Relaxed structures from a DFT study of these cases:
- off-center O on Cu's site in Cu (Fm-3m)
- interstitial O in Cu (Fm-3m)

They can include metastable forms and reference structures, such as a clean host or a free molecule. Learned potentials proposed many of the starting structures, and made any amorphous part.

A periodic cell (216 Cu and 1 O atoms), relaxed in r2SCAN:
217
Lattice="0 10.7276 10.7276 10.7276 0 10.7276 10.7276 10.7276 0" pbc="T T T"
O 1.788 1.788 1.788
Cu 7.159 5.369 1.788
Cu 8.934 7.145 1.788
Cu 5.369 7.159 1.788
Cu 7.145 8.934 1.788
Cu 3.599 3.599 3.599
Cu 7.16 3.581 3.581
Cu 5.374 5.374 3.582
Cu 8.94 5.363 3.578
Cu 10.723 7.143 3.581
Cu 3.581 7.16 3.581
Cu 7.152 7.152 3.578
Cu 5.363 8.94 3.578
Cu 8.93 8.93 3.582
Cu 7.143 10.723 3.581
Cu 10.705 10.705 3.599
Cu 12.516 12.516 3.753
Cu 7.159 1.788 5.369
Cu 5.374 3.582 5.374
Cu 8.94 3.578 5.363
Cu 3.582 5.374 5.374
Cu 7.154 5.366 5.366
Cu 10.726 5.363 5.363
Cu 8.937 7.149 5.366
Cu 12.516 7.145 5.369
Cu 1.788 7.159 5.369
Cu 5.366 7.154 5.366
Cu 3.578 8.94 5.363
Cu 7.149 8.937 5.366
Cu 10.722 8.93 5.374
Cu 5.363 10.726 5.363
Cu 8.93 10.722 5.374
Cu 12.516 10.703 5.392
Cu 7.145 12.516 5.369
Cu 10.703 12.516 5.392
Cu 14.328 12.516 5.392
Cu 12.516 14.328 5.392
Cu 8.934 1.788 7.145
Cu 10.723 3.581 7.143
Cu 8.937 5.366 7.149
Cu 12.516 5.369 7.145
Cu 1.788 8.934 7.145
Cu 5.366 8.937 7.149
Cu 3.581 10.723 7.143
Cu 5.369 12.516 7.145
Cu 5.369 1.788 7.159
Cu 3.581 3.581 7.16
Cu 7.152 3.578 7.152
Cu 1.788 5.369 7.159
Cu 5.366 5.366 7.154
Cu 3.578 7.152 7.152
Cu 7.152 7.152 7.152
Cu 10.725 7.152 7.152
Cu 8.937 8.937 7.154
Cu 12.516 8.934 7.159
Cu 7.152 10.725 7.152
Cu 10.723 10.723 7.16
Cu 14.308 10.723 7.16
Cu 8.934 12.516 7.159
Cu 12.516 12.516 7.157
Cu 10.723 14.308 7.16
Cu 7.145 1.788 8.934
Cu 5.363 3.578 8.94
Cu 8.93 3.582 8.93
Cu 3.578 5.363 8.94
Cu 7.149 5.366 8.937
Cu 10.722 5.374 8.93
Cu 1.788 7.145 8.934
Cu 5.366 7.149 8.937
Cu 8.937 7.154 8.937
Cu 12.516 7.159 8.934
Cu 3.582 8.93 8.93
Cu 7.154 8.937 8.937
Cu 10.726 8.94 8.94
Cu 14.305 8.94 8.94
Cu 5.374 10.722 8.93
Cu 8.94 10.726 8.94
Cu 12.516 10.727 8.94
Cu 16.091 10.726 8.94
Cu 7.159 12.516 8.934
Cu 10.727 12.516 8.94
Cu 14.304 12.516 8.94
Cu 8.94 14.305 8.94
Cu 12.516 14.304 8.94
Cu 10.726 16.091 8.94
Cu 7.143 3.581 10.723
Cu 10.705 3.599 10.705
Cu 5.363 5.363 10.726
Cu 8.93 5.374 10.722
Cu 12.516 5.392 10.703
Cu 3.581 7.143 10.723
Cu 7.152 7.152 10.725
Cu 10.723 7.16 10.723
Cu 14.308 7.16 10.723
Cu 5.374 8.93 10.722
Cu 8.94 8.94 10.726
Cu 12.516 8.94 10.727
Cu 16.091 8.94 10.726
Cu 3.599 10.705 10.705
Cu 7.16 10.723 10.723
Cu 10.728 10.728 10.728
Cu 14.303 10.728 10.728
Cu 17.871 10.723 10.723
Cu 5.392 12.516 10.703
Cu 8.94 12.516 10.727
Cu 12.516 12.516 10.729
Cu 16.091 12.516 10.727
Cu 19.639 12.516 10.703
Cu 7.16 14.308 10.723
Cu 10.728 14.303 10.728
Cu 14.303 14.303 10.728
Cu 8.94 16.091 10.726
Cu 12.516 16.091 10.727
Cu 10.723 17.871 10.723
Cu 12.516 19.639 10.703
Cu 12.516 3.753 12.516
Cu 7.145 5.369 12.516
Cu 10.703 5.392 12.516
Cu 14.328 5.392 12.516
Cu 5.369 7.145 12.516
Cu 8.934 7.159 12.516
Cu 12.516 7.157 12.516
Cu 7.159 8.934 12.516
Cu 10.727 8.94 12.516
Cu 14.304 8.94 12.516
Cu 5.392 10.703 12.516
Cu 8.94 10.727 12.516
Cu 12.516 10.729 12.516
Cu 16.091 10.727 12.516
Cu 19.639 10.703 12.516
Cu 3.753 12.516 12.516
Cu 7.157 12.516 12.516
Cu 10.729 12.516 12.516
Cu 14.303 12.516 12.516
Cu 17.874 12.516 12.516
Cu 21.278 12.516 12.516
Cu 5.392 14.328 12.516
Cu 8.94 14.304 12.516
Cu 12.516 14.303 12.516
Cu 16.091 14.304 12.516
Cu 19.639 14.328 12.516
Cu 10.727 16.091 12.516
Cu 14.304 16.091 12.516
Cu 12.516 17.874 12.516
Cu 10.703 19.639 12.516
Cu 14.328 19.639 12.516
Cu 12.516 21.278 12.516
Cu 12.516 5.392 14.328
Cu 10.723 7.16 14.308
Cu 8.94 8.94 14.305
Cu 12.516 8.94 14.304
Cu 7.16 10.723 14.308
Cu 10.728 10.728 14.303
Cu 14.303 10.728 14.303
Cu 5.392 12.516 14.328
Cu 8.94 12.516 14.304
Cu 12.516 12.516 14.303
Cu 16.091 12.516 14.304
Cu 19.639 12.516 14.328
Cu 10.728 14.303 14.303
Cu 14.303 14.303 14.303
Cu 17.871 14.308 14.308
Cu 21.432 14.326 14.326
Cu 12.516 16.091 14.304
Cu 16.091 16.091 14.305
Cu 19.657 16.101 14.309
Cu 14.308 17.871 14.308
Cu 17.879 17.879 14.306
Cu 12.516 19.639 14.328
Cu 16.101 19.657 14.309
Cu 14.326 21.432 14.326
Cu 10.726 8.94 16.091
Cu 8.94 10.726 16.091
Cu 12.516 10.727 16.091
Cu 10.727 12.516 16.091
Cu 14.304 12.516 16.091
Cu 12.516 14.304 16.091
Cu 16.091 14.305 16.091
Cu 19.657 14.309 16.101
Cu 14.305 16.091 16.091
Cu 17.877 16.094 16.094
Cu 21.449 16.101 16.101
Cu 16.094 17.877 16.094
Cu 19.665 17.882 16.094
Cu 14.309 19.657 16.101
Cu 17.882 19.665 16.094
Cu 16.101 21.449 16.101
Cu 10.723 10.723 17.871
Cu 12.516 12.516 17.874
Cu 14.308 14.308 17.871
Cu 17.879 14.306 17.879
Cu 16.094 16.094 17.877
Cu 19.665 16.094 17.882
Cu 14.306 17.879 17.879
Cu 17.879 17.879 17.879
Cu 21.453 17.879 17.879
Cu 16.094 19.665 17.882
Cu 19.665 19.665 17.877
Cu 17.879 21.453 17.879
Cu 12.516 10.703 19.639
Cu 10.703 12.516 19.639
Cu 14.328 12.516 19.639
Cu 12.516 14.328 19.639
Cu 16.101 14.309 19.657
Cu 14.309 16.101 19.657
Cu 17.882 16.094 19.665
Cu 16.094 17.882 19.665
Cu 19.665 17.877 19.665
Cu 17.877 19.665 19.665
Cu 21.449 19.657 19.657
Cu 19.657 21.449 19.657
Cu 12.516 12.516 21.278
Cu 14.326 14.326 21.432
Cu 16.101 16.101 21.449
Cu 19.657 19.657 21.449
Cu 21.432 21.432 21.432
Cu 17.879 17.879 21.453

A periodic cell (215 Cu and 1 O atoms), relaxed in r2SCAN:
216
Lattice="0 10.7276 10.7276 10.7276 0 10.7276 10.7276 10.7276 0" pbc="T T T"
Cu 5.361 5.359 0
Cu 7.147 7.145 0
Cu 5.367 3.576 1.789
Cu 3.581 5.367 1.79
Cu 7.155 5.365 1.788
Cu 5.367 7.154 1.788
Cu 7.154 8.939 1.783
Cu 8.932 10.706 1.796
Cu 10.728 12.523 1.829
Cu 3.58 -0.001 3.58
Cu 5.365 1.788 3.576
Cu 3.577 3.576 3.577
Cu 7.152 3.576 3.576
Cu 1.79 5.367 3.581
Cu 5.366 5.364 3.576
Cu 8.94 5.365 3.573
Cu 10.728 7.145 3.581
Cu 3.577 7.152 3.577
Cu 7.154 7.153 3.574
Cu 5.365 8.939 3.576
Cu 8.945 8.939 3.573
Cu 12.51 8.939 3.573
Cu 7.148 10.727 3.58
Cu 10.728 10.714 3.579
Cu 8.938 12.512 3.578
Cu 12.517 12.512 3.578
Cu 10.728 14.299 3.575
Cu 5.364 -0.001 5.364
Cu 3.576 1.788 5.365
Cu 7.152 1.788 5.363
Cu 1.789 3.576 5.367
Cu 5.364 3.575 5.364
Cu 8.939 3.576 5.361
Cu 0 5.359 5.361
Cu 3.576 5.364 5.366
Cu 7.152 5.364 5.362
Cu 10.728 5.359 5.367
Cu 1.788 7.154 5.367
Cu 5.364 7.151 5.364
Cu 8.94 7.154 5.361
Cu 12.516 7.154 5.361
Cu 3.576 8.939 5.365
Cu 7.152 8.939 5.363
Cu 10.728 8.936 5.371
Cu 14.303 8.939 5.363
Cu 5.364 10.727 5.364
Cu 8.939 10.725 5.367
Cu 12.516 10.725 5.367
Cu 7.152 12.515 5.365
Cu 10.728 12.512 5.366
Cu 8.939 14.304 5.367
Cu 7.148 -0.001 7.148
Cu 8.937 5.367 7.146
Cu 0 7.145 7.147
Cu 3.58 10.727 7.148
Cu 5.363 1.788 7.152
Cu 3.576 3.576 7.152
Cu 7.15 3.576 7.15
Cu 1.788 5.365 7.155
Cu 5.362 5.364 7.152
Cu 3.574 7.153 7.154
Cu 7.15 7.152 7.15
Cu 10.728 7.151 7.153
Cu 1.783 8.939 7.154
Cu 5.363 8.939 7.152
Cu 8.938 8.939 7.153
Cu 12.517 8.939 7.153
Cu 16.092 8.939 7.152
Cu 7.152 10.726 7.152
Cu 10.728 10.727 7.153
Cu 14.303 10.726 7.152
Cu 5.365 12.515 7.152
Cu 8.939 12.514 7.152
Cu 12.516 12.514 7.152
Cu 7.152 14.304 7.152
Cu 10.728 14.302 7.151
Cu 8.94 16.093 7.155
Cu 5.361 3.576 8.939
Cu 8.936 3.588 8.936
Cu 12.519 3.588 8.936
Cu 3.573 5.365 8.94
Cu 7.146 5.367 8.937
Cu 10.728 5.372 8.932
Cu 5.361 7.154 8.94
Cu 8.938 7.153 8.938
Cu 12.517 7.153 8.938
Cu 16.094 7.154 8.94
Cu 3.573 8.939 8.945
Cu 7.153 8.939 8.938
Cu 10.728 8.941 8.939
Cu 14.303 8.939 8.938
Cu 17.882 8.939 8.945
Cu 1.796 10.706 8.932
Cu 5.367 10.725 8.939
Cu 8.94 10.727 8.94
Cu 12.515 10.727 8.94
Cu 16.088 10.725 8.939
Cu 3.578 12.512 8.938
Cu 7.152 12.514 8.939
Cu 10.728 12.515 8.94
Cu 14.303 12.514 8.939
Cu 17.877 12.512 8.938
Cu 5.367 14.304 8.939
Cu 8.939 14.301 8.939
Cu 12.516 14.301 8.939
Cu 7.155 16.093 8.94
Cu 10.728 16.088 8.94
Cu 8.944 17.882 8.944
Cu 12.511 17.882 8.944
Cu 10.728 19.667 8.95
O 10.728 0.985 10.728
Cu 10.728 3.645 10.728
Cu 5.367 5.359 10.728
Cu 8.932 5.372 10.728
Cu 12.524 5.372 10.728
Cu 3.581 7.145 10.728
Cu 7.153 7.151 10.728
Cu 10.728 7.159 10.728
Cu 14.303 7.151 10.728
Cu 5.371 8.936 10.728
Cu 8.939 8.941 10.728
Cu 12.516 8.941 10.728
Cu 16.084 8.936 10.728
Cu 3.579 10.714 10.728
Cu 7.153 10.727 10.728
Cu 10.728 10.728 10.728
Cu 14.302 10.727 10.728
Cu 17.876 10.714 10.728
Cu 1.829 12.523 10.728
Cu 5.366 12.512 10.728
Cu 8.94 12.515 10.728
Cu 12.515 12.515 10.728
Cu 16.089 12.512 10.728
Cu 19.626 12.523 10.728
Cu 3.575 14.299 10.728
Cu 7.151 14.302 10.728
Cu 10.728 14.3 10.728
Cu 14.304 14.302 10.728
Cu 17.88 14.299 10.728
Cu 8.94 16.088 10.728
Cu 12.515 16.088 10.728
Cu 10.728 17.884 10.728
Cu 8.95 19.667 10.728
Cu 12.505 19.667 10.728
Cu 8.936 3.588 12.519
Cu 12.519 3.588 12.519
Cu 10.728 5.372 12.524
Cu 5.361 7.154 12.516
Cu 8.938 7.153 12.517
Cu 12.517 7.153 12.517
Cu 3.573 8.939 12.51
Cu 7.153 8.939 12.517
Cu 10.728 8.941 12.516
Cu 14.303 8.939 12.517
Cu 5.367 10.725 12.516
Cu 8.94 10.727 12.515
Cu 12.515 10.727 12.515
Cu 16.088 10.725 12.516
Cu 3.578 12.512 12.517
Cu 7.152 12.514 12.516
Cu 10.728 12.515 12.515
Cu 14.303 12.514 12.516
Cu 17.877 12.512 12.517
Cu 8.939 14.301 12.516
Cu 12.516 14.301 12.516
Cu 16.088 14.304 12.516
Cu 10.728 16.088 12.515
Cu 14.301 16.093 12.515
Cu 17.874 16.095 12.518
Cu 8.944 17.882 12.511
Cu 12.511 17.882 12.511
Cu 10.728 19.667 12.505
Cu 12.523 21.433 12.523
Cu 10.728 7.151 14.303
Cu 5.363 8.939 14.303
Cu 8.938 8.939 14.303
Cu 12.517 8.939 14.303
Cu 7.152 10.726 14.303
Cu 10.728 10.727 14.302
Cu 14.303 10.726 14.303
Cu 8.939 12.514 14.303
Cu 12.516 12.514 14.303
Cu 16.09 12.515 14.303
Cu 10.728 14.302 14.304
Cu 14.303 14.304 14.303
Cu 17.878 14.304 14.305
Cu 12.515 16.093 14.301
Cu 16.09 16.092 14.304
Cu 19.665 16.095 14.309
Cu 14.301 17.881 14.301
Cu 17.878 17.879 14.305
Cu 8.94 7.154 16.094
Cu 7.152 8.939 16.092
Cu 10.728 8.936 16.084
Cu 8.939 10.725 16.088
Cu 12.516 10.725 16.088
Cu 10.728 12.512 16.089
Cu 14.303 12.515 16.09
Cu 12.516 14.304 16.088
Cu 16.091 14.303 16.091
Cu 14.304 16.092 16.09
Cu 17.879 16.092 16.093
Cu 16.091 17.879 16.091
Cu 8.945 8.939 17.882
Cu 10.728 10.714 17.876
Cu 8.938 12.512 17.877
Cu 12.517 12.512 17.877
Cu 10.728 14.299 17.88
Cu 14.305 14.304 17.878
Cu 12.518 16.095 17.874
Cu 16.093 16.092 17.879
Cu 14.305 17.879 17.878
Cu 17.881 17.881 17.881
Cu 10.728 12.523 19.626
Cu 14.309 16.095 19.665
Cu 19.659 21.433 19.659
